Relaxed surfaces of Pt4B3 (C2/c)

Miller indices refer to the conventional cell with roughly a = 9.6 Å, b = 5.5 Å, c = 6.8 Å, beta = 90.4°. A slab's termination, or an adsorbate's site, needn't be the most stable one. Unless it was free, the lattice is the bulk crystal's, which may come from another functional.

A (10-1) slab (18 B and 24 Pt atoms), relaxed in RPBE with the first 16 atoms held:
42
Lattice="5.507 0 0 0 11.7928 0 0 0 22.6165" pbc="T T F"
B 3.065 2.932 9.909
B 5.196 8.828 9.909
B 0.263 5.394 10.697
B 2.49 11.291 10.697
Pt 0.59 0.582 11.246
Pt 1.37 3.605 11.241
Pt 2.164 6.478 11.246
Pt 1.383 9.501 11.241
Pt 3.343 1.34 11.371
Pt 4.137 4.213 11.375
Pt 4.917 7.236 11.371
Pt 4.124 10.11 11.375
B 5.244 2.424 11.92
B 3.017 8.32 11.92
B 2.442 4.887 12.708
B 0.311 10.783 12.708
B 2.229 0.899 8.143
B 5.015 3.64 8.135
B 3.088 9.214 8.057
Pt 4.14 1.669 8.435
Pt 1.277 2.648 8.434
Pt 3.212 4.498 8.432
Pt 4.187 7.55 8.475
Pt 4.743 10.409 8.495
Pt 0.502 5.437 8.605
Pt 1.415 8.083 8.573
Pt 1.919 10.829 8.638
B 0.401 0.588 8.942
B 2.486 6.36 8.997
B 3.021 1.458 13.619
B 5.106 7.23 13.674
Pt 5.005 2.382 14.012
Pt 3.588 8.782 13.978
Pt 4.092 11.528 14.044
Pt 1.32 0.268 14.141
Pt 0.764 9.203 14.121
Pt 2.295 3.32 14.184
Pt 4.23 5.17 14.183
Pt 1.366 6.15 14.182
B 0.492 4.179 14.482
B 3.278 6.919 14.473
B 2.419 10.397 14.56

A (10-1) slab (18 B and 24 Pt atoms), relaxed in RPBE with the first 21 atoms held:
42
Lattice="5.507 0 0 0 11.7928 0 0 0 22.6165" pbc="T T F"
B 3.088 9.214 6.807
B 2.229 0.899 6.893
B 5.015 3.64 6.885
Pt 4.14 1.669 7.185
Pt 1.277 2.648 7.184
Pt 3.212 4.498 7.182
Pt 4.187 7.55 7.225
Pt 4.743 10.409 7.245
Pt 1.415 8.083 7.323
Pt 0.502 5.437 7.355
Pt 1.919 10.829 7.388
B 0.401 0.588 7.692
B 2.486 6.36 7.747
B 3.065 2.932 8.659
B 5.196 8.828 8.659
B 0.263 5.394 9.447
B 2.49 11.291 9.447
Pt 0.59 0.582 9.996
Pt 1.37 3.605 9.991
Pt 2.164 6.478 9.996
Pt 1.383 9.501 9.991
Pt 3.347 1.354 10.12
Pt 4.126 10.104 10.111
Pt 4.149 4.196 10.15
Pt 4.933 7.191 10.206
B 5.261 2.404 10.716
B 3.042 8.306 10.662
B 2.457 4.84 11.423
B 0.205 10.682 11.553
B 2.976 1.421 12.353
B 5.109 7.163 12.471
Pt 3.637 8.756 12.731
Pt 5.001 2.341 12.788
Pt 4.067 11.513 12.821
Pt 1.292 0.185 12.898
Pt 2.298 3.288 12.929
Pt 1.385 6.097 12.942
Pt 0.822 9.111 12.884
Pt 4.241 5.132 12.961
B 3.279 6.893 13.226
B 0.495 4.131 13.258
B 2.439 10.343 13.342

A (10-1) slab with H added as an adsorbate (36 B, 1 H and 48 Pt atoms), relaxed in RPBE with the first 42 atoms held:
85
Lattice="11.0139 0 0 0 11.7928 0 0 0 22.6165" pbc="T T F"
B 3.088 9.214 6.807
B 8.595 9.214 6.807
B 2.229 0.899 6.893
B 7.736 0.899 6.893
B 5.015 3.64 6.885
B 10.522 3.64 6.885
Pt 4.14 1.669 7.185
Pt 9.647 1.669 7.185
Pt 1.277 2.648 7.184
Pt 6.784 2.648 7.184
Pt 3.212 4.498 7.182
Pt 8.719 4.498 7.182
Pt 4.187 7.55 7.225
Pt 9.694 7.55 7.225
Pt 4.743 10.409 7.245
Pt 10.25 10.409 7.245
Pt 1.415 8.083 7.323
Pt 6.922 8.083 7.323
Pt 0.502 5.437 7.355
Pt 6.009 5.437 7.355
Pt 1.919 10.829 7.388
Pt 7.426 10.829 7.388
B 0.401 0.588 7.692
B 5.908 0.588 7.692
B 2.486 6.36 7.747
B 7.993 6.36 7.747
B 3.065 2.932 8.659
B 8.572 2.932 8.659
B 5.196 8.828 8.659
B 10.703 8.828 8.659
B 0.263 5.394 9.447
B 5.77 5.394 9.447
B 2.49 11.291 9.447
B 7.997 11.291 9.447
Pt 0.59 0.582 9.996
Pt 6.097 0.582 9.996
Pt 1.37 3.605 9.991
Pt 6.877 3.605 9.991
Pt 2.164 6.478 9.996
Pt 7.671 6.478 9.996
Pt 1.383 9.501 9.991
Pt 6.89 9.501 9.991
Pt 3.339 1.347 10.149
Pt 8.852 1.369 10.125
Pt 4.162 4.182 10.132
Pt 9.619 10.094 10.129
Pt 9.656 4.194 10.153
Pt 4.934 7.245 10.188
Pt 10.443 7.203 10.2
Pt 4.103 10.088 10.161
B 3.014 8.288 10.638
B 8.545 8.293 10.648
B 5.259 2.402 10.711
B 10.764 2.401 10.731
B 7.974 4.829 11.422
B 2.514 4.867 11.41
B 0.229 10.72 11.514
B 5.754 10.805 11.481
B 8.595 1.523 12.441
B 5.322 7.42 12.371
B 3.023 1.427 12.486
B 10.558 7.233 12.46
Pt 10.573 2.319 12.827
Pt 5.006 2.389 12.793
Pt 4.204 5.562 12.812
Pt 3.37 8.376 12.848
Pt 8.924 8.747 12.77
Pt 4.047 11.392 12.819
Pt 9.571 11.494 12.788
Pt 1.343 0.172 12.887
Pt 6.84 0.383 12.879
Pt 2.376 3.378 12.933
Pt 1.343 6.128 12.885
Pt 6.941 6.149 12.918
Pt 0.617 9.14 12.914
Pt 7.71 3.356 12.971
Pt 9.754 5.082 12.987
Pt 6.048 9.332 12.957
B 5.829 4.27 13.153
B 2.405 10.192 13.211
B 0.532 4.139 13.25
B 8.874 6.849 13.268
B 7.826 10.443 13.251
B 2.959 6.721 14.118
H 2.989 6.788 15.317

A (10-1) slab with CH3 added as an adsorbate (36 B, 1 C, 3 H and 48 Pt atoms), relaxed in RPBE with the first 42 atoms held:
88
Lattice="11.0139 0 0 0 11.7928 0 0 0 22.6165" pbc="T T F"
B 3.088 9.214 6.807
B 8.595 9.214 6.807
B 2.229 0.899 6.893
B 7.736 0.899 6.893
B 5.015 3.64 6.885
B 10.522 3.64 6.885
Pt 4.14 1.669 7.185
Pt 9.647 1.669 7.185
Pt 1.277 2.648 7.184
Pt 6.784 2.648 7.184
Pt 3.212 4.498 7.182
Pt 8.719 4.498 7.182
Pt 4.187 7.55 7.225
Pt 9.694 7.55 7.225
Pt 4.743 10.409 7.245
Pt 10.25 10.409 7.245
Pt 1.415 8.083 7.323
Pt 6.922 8.083 7.323
Pt 0.502 5.437 7.355
Pt 6.009 5.437 7.355
Pt 1.919 10.829 7.388
Pt 7.426 10.829 7.388
B 0.401 0.588 7.692
B 5.908 0.588 7.692
B 2.486 6.36 7.747
B 7.993 6.36 7.747
B 3.065 2.932 8.659
B 8.572 2.932 8.659
B 5.196 8.828 8.659
B 10.703 8.828 8.659
B 0.263 5.394 9.447
B 5.77 5.394 9.447
B 2.49 11.291 9.447
B 7.997 11.291 9.447
Pt 0.59 0.582 9.996
Pt 6.097 0.582 9.996
Pt 1.37 3.605 9.991
Pt 6.877 3.605 9.991
Pt 2.164 6.478 9.996
Pt 7.671 6.478 9.996
Pt 1.383 9.501 9.991
Pt 6.89 9.501 9.991
Pt 3.339 1.347 10.15
Pt 8.852 1.369 10.125
Pt 4.162 4.184 10.133
Pt 9.619 10.093 10.129
Pt 9.656 4.195 10.152
Pt 4.934 7.245 10.191
Pt 10.442 7.202 10.201
Pt 4.103 10.087 10.161
B 3.014 8.287 10.637
B 8.544 8.293 10.648
B 5.259 2.402 10.71
B 10.764 2.402 10.729
B 7.974 4.831 11.419
B 2.515 4.871 11.411
B 0.228 10.723 11.512
B 5.753 10.805 11.479
B 8.595 1.522 12.442
B 5.315 7.419 12.38
B 3.024 1.422 12.49
B 10.559 7.23 12.464
Pt 10.574 2.318 12.825
Pt 5.008 2.386 12.794
Pt 4.206 5.562 12.818
Pt 8.92 8.746 12.77
Pt 4.045 11.384 12.819
Pt 9.57 11.491 12.788
Pt 1.345 0.168 12.887
Pt 6.841 0.382 12.879
Pt 2.377 3.375 12.927
Pt 1.353 6.13 12.888
Pt 6.943 6.149 12.918
Pt 3.358 8.355 12.857
Pt 0.612 9.136 12.909
Pt 7.713 3.356 12.967
Pt 9.76 5.081 12.987
Pt 6.041 9.333 12.957
B 5.83 4.269 13.147
B 0.536 4.138 13.246
B 2.404 10.18 13.202
B 7.824 10.44 13.249
B 8.875 6.848 13.267
B 2.963 6.691 14.179
C 3.006 6.755 15.745
H 3.951 7.196 16.098
H 2.18 7.36 16.147
H 2.929 5.742 16.173

A (10-1) slab (36 B and 48 Pt atoms), relaxed in RPBE with the first 42 atoms held:
84
Lattice="11.0139 0 0 0 11.7928 0 0 0 22.6165" pbc="T T F"
B 3.088 9.214 6.807
B 8.595 9.214 6.807
B 2.229 0.899 6.893
B 7.736 0.899 6.893
B 5.015 3.64 6.885
B 10.522 3.64 6.885
Pt 4.14 1.669 7.185
Pt 9.647 1.669 7.185
Pt 1.277 2.648 7.184
Pt 6.784 2.648 7.184
Pt 3.212 4.498 7.182
Pt 8.719 4.498 7.182
Pt 4.187 7.55 7.225
Pt 9.694 7.55 7.225
Pt 4.743 10.409 7.245
Pt 10.25 10.409 7.245
Pt 1.415 8.083 7.323
Pt 6.922 8.083 7.323
Pt 0.502 5.437 7.355
Pt 6.009 5.437 7.355
Pt 1.919 10.829 7.388
Pt 7.426 10.829 7.388
B 0.401 0.588 7.692
B 5.908 0.588 7.692
B 2.486 6.36 7.747
B 7.993 6.36 7.747
B 3.065 2.932 8.659
B 8.572 2.932 8.659
B 5.196 8.828 8.659
B 10.703 8.828 8.659
B 0.263 5.394 9.447
B 5.77 5.394 9.447
B 2.49 11.291 9.447
B 7.997 11.291 9.447
Pt 0.59 0.582 9.996
Pt 6.097 0.582 9.996
Pt 1.37 3.605 9.991
Pt 6.877 3.605 9.991
Pt 2.164 6.478 9.996
Pt 7.671 6.478 9.996
Pt 1.383 9.501 9.991
Pt 6.89 9.501 9.991
Pt 3.34 1.349 10.148
Pt 8.853 1.364 10.119
Pt 4.159 4.189 10.137
Pt 9.62 10.093 10.127
Pt 9.655 4.193 10.152
Pt 4.935 7.238 10.203
Pt 10.431 7.198 10.184
Pt 4.11 10.106 10.153
B 3.028 8.302 10.594
B 8.543 8.295 10.648
B 5.259 2.403 10.711
B 10.764 2.402 10.725
B 2.488 4.84 11.402
B 7.974 4.823 11.425
B 0.227 10.715 11.517
B 5.761 10.801 11.487
B 8.596 1.494 12.41
B 10.555 7.212 12.433
B 5.374 7.399 12.356
B 3.026 1.424 12.464
Pt 10.571 2.305 12.82
Pt 5.01 2.38 12.794
Pt 4.235 5.502 12.813
Pt 3.431 8.455 12.809
Pt 8.952 8.738 12.769
Pt 4.065 11.411 12.827
Pt 9.585 11.483 12.795
Pt 1.348 0.173 12.892
Pt 6.849 0.361 12.885
Pt 2.37 3.361 12.931
Pt 1.325 6.109 12.904
Pt 6.959 6.125 12.933
Pt 0.653 9.127 12.897
Pt 6.096 9.316 12.949
Pt 7.728 3.321 12.968
Pt 9.745 5.065 12.99
B 5.874 4.236 13.186
B 2.414 10.223 13.223
B 0.521 4.118 13.255
B 8.891 6.843 13.277
B 7.857 10.431 13.278
B 2.991 6.798 13.828

A (10-1) slab with OH added as an adsorbate (36 B, 1 H, 1 O and 48 Pt atoms), relaxed in RPBE with the first 42 atoms held:
86
Lattice="11.0139 0 0 0 11.7928 0 0 0 22.6165" pbc="T T F"
B 3.088 9.214 6.807
B 8.595 9.214 6.807
B 2.229 0.899 6.893
B 7.736 0.899 6.893
B 5.015 3.64 6.885
B 10.522 3.64 6.885
Pt 4.14 1.669 7.185
Pt 9.647 1.669 7.185
Pt 1.277 2.648 7.184
Pt 6.784 2.648 7.184
Pt 3.212 4.498 7.182
Pt 8.719 4.498 7.182
Pt 4.187 7.55 7.225
Pt 9.694 7.55 7.225
Pt 4.743 10.409 7.245
Pt 10.25 10.409 7.245
Pt 1.415 8.083 7.323
Pt 6.922 8.083 7.323
Pt 0.502 5.437 7.355
Pt 6.009 5.437 7.355
Pt 1.919 10.829 7.388
Pt 7.426 10.829 7.388
B 0.401 0.588 7.692
B 5.908 0.588 7.692
B 2.486 6.36 7.747
B 7.993 6.36 7.747
B 3.065 2.932 8.659
B 8.572 2.932 8.659
B 5.196 8.828 8.659
B 10.703 8.828 8.659
B 0.263 5.394 9.447
B 5.77 5.394 9.447
B 2.49 11.291 9.447
B 7.997 11.291 9.447
Pt 0.59 0.582 9.996
Pt 6.097 0.582 9.996
Pt 1.37 3.605 9.991
Pt 6.877 3.605 9.991
Pt 2.164 6.478 9.996
Pt 7.671 6.478 9.996
Pt 1.383 9.501 9.991
Pt 6.89 9.501 9.991
Pt 3.339 1.348 10.15
Pt 8.853 1.367 10.123
Pt 4.161 4.187 10.138
Pt 9.619 10.092 10.128
Pt 9.656 4.194 10.152
Pt 4.933 7.244 10.198
Pt 10.441 7.202 10.2
Pt 4.103 10.086 10.159
B 3.015 8.289 10.641
B 8.543 8.292 10.649
B 5.258 2.402 10.71
B 10.764 2.401 10.728
B 7.974 4.831 11.417
B 2.502 4.87 11.411
B 0.232 10.718 11.513
B 5.755 10.804 11.478
B 8.601 1.513 12.436
B 5.319 7.417 12.388
B 3.027 1.42 12.496
B 10.566 7.228 12.46
Pt 10.579 2.313 12.824
Pt 5.013 2.38 12.796
Pt 4.222 5.549 12.82
Pt 8.92 8.74 12.769
Pt 4.047 11.38 12.818
Pt 9.574 11.484 12.788
Pt 1.348 0.166 12.888
Pt 6.845 0.377 12.877
Pt 2.384 3.375 12.932
Pt 1.354 6.132 12.891
Pt 6.954 6.147 12.919
Pt 3.35 8.346 12.861
Pt 0.613 9.134 12.91
Pt 7.723 3.349 12.964
Pt 9.763 5.076 12.991
Pt 6.039 9.334 12.958
B 5.845 4.26 13.145
B 0.54 4.133 13.241
B 2.407 10.175 13.202
B 8.887 6.844 13.273
B 7.825 10.434 13.251
B 2.994 6.656 14.192
O 2.991 6.757 15.543
H 3.549 6.11 16.005

A (10-1) slab with O2H added as an adsorbate (36 B, 1 H, 2 O and 48 Pt atoms), relaxed in RPBE with the first 42 atoms held:
87
Lattice="11.0139 0 0 0 11.7928 0 0 0 22.6165" pbc="T T F"
B 3.088 9.214 6.807
B 8.595 9.214 6.807
B 2.229 0.899 6.893
B 7.736 0.899 6.893
B 5.015 3.64 6.885
B 10.522 3.64 6.885
Pt 4.14 1.669 7.185
Pt 9.647 1.669 7.185
Pt 1.277 2.648 7.184
Pt 6.784 2.648 7.184
Pt 3.212 4.498 7.182
Pt 8.719 4.498 7.182
Pt 4.187 7.55 7.225
Pt 9.694 7.55 7.225
Pt 4.743 10.409 7.245
Pt 10.25 10.409 7.245
Pt 1.415 8.083 7.323
Pt 6.922 8.083 7.323
Pt 0.502 5.437 7.355
Pt 6.009 5.437 7.355
Pt 1.919 10.829 7.388
Pt 7.426 10.829 7.388
B 0.401 0.588 7.692
B 5.908 0.588 7.692
B 2.486 6.36 7.747
B 7.993 6.36 7.747
B 3.065 2.932 8.659
B 8.572 2.932 8.659
B 5.196 8.828 8.659
B 10.703 8.828 8.659
B 0.263 5.394 9.447
B 5.77 5.394 9.447
B 2.49 11.291 9.447
B 7.997 11.291 9.447
Pt 0.59 0.582 9.996
Pt 6.097 0.582 9.996
Pt 1.37 3.605 9.991
Pt 6.877 3.605 9.991
Pt 2.164 6.478 9.996
Pt 7.671 6.478 9.996
Pt 1.383 9.501 9.991
Pt 6.89 9.501 9.991
Pt 3.34 1.349 10.148
Pt 8.853 1.368 10.123
Pt 4.16 4.189 10.14
Pt 9.619 10.093 10.128
Pt 9.656 4.194 10.152
Pt 4.934 7.242 10.203
Pt 10.44 7.202 10.197
Pt 4.104 10.088 10.164
B 3.015 8.288 10.621
B 8.542 8.293 10.649
B 5.258 2.403 10.71
B 10.765 2.402 10.729
B 7.975 4.831 11.418
B 2.497 4.868 11.42
B 0.232 10.721 11.515
B 5.76 10.804 11.481
B 8.606 1.516 12.436
B 10.58 7.222 12.449
B 5.333 7.415 12.388
B 3.033 1.423 12.489
Pt 10.585 2.317 12.825
Pt 5.021 2.379 12.793
Pt 4.229 5.546 12.813
Pt 3.366 8.374 12.839
Pt 8.938 8.741 12.766
Pt 4.057 11.386 12.823
Pt 9.582 11.489 12.79
Pt 1.355 0.17 12.889
Pt 6.852 0.374 12.88
Pt 2.394 3.374 12.94
Pt 1.367 6.124 12.902
Pt 6.963 6.145 12.921
Pt 0.629 9.133 12.903
Pt 7.729 3.35 12.965
Pt 9.772 5.078 12.989
Pt 6.058 9.333 12.957
B 5.85 4.261 13.15
B 0.549 4.136 13.245
B 2.413 10.186 13.213
B 8.897 6.846 13.272
B 7.84 10.434 13.255
B 3.053 6.707 14.159
O 3.035 6.925 15.507
O 3.476 5.718 16.297
H 3.301 6.091 17.184
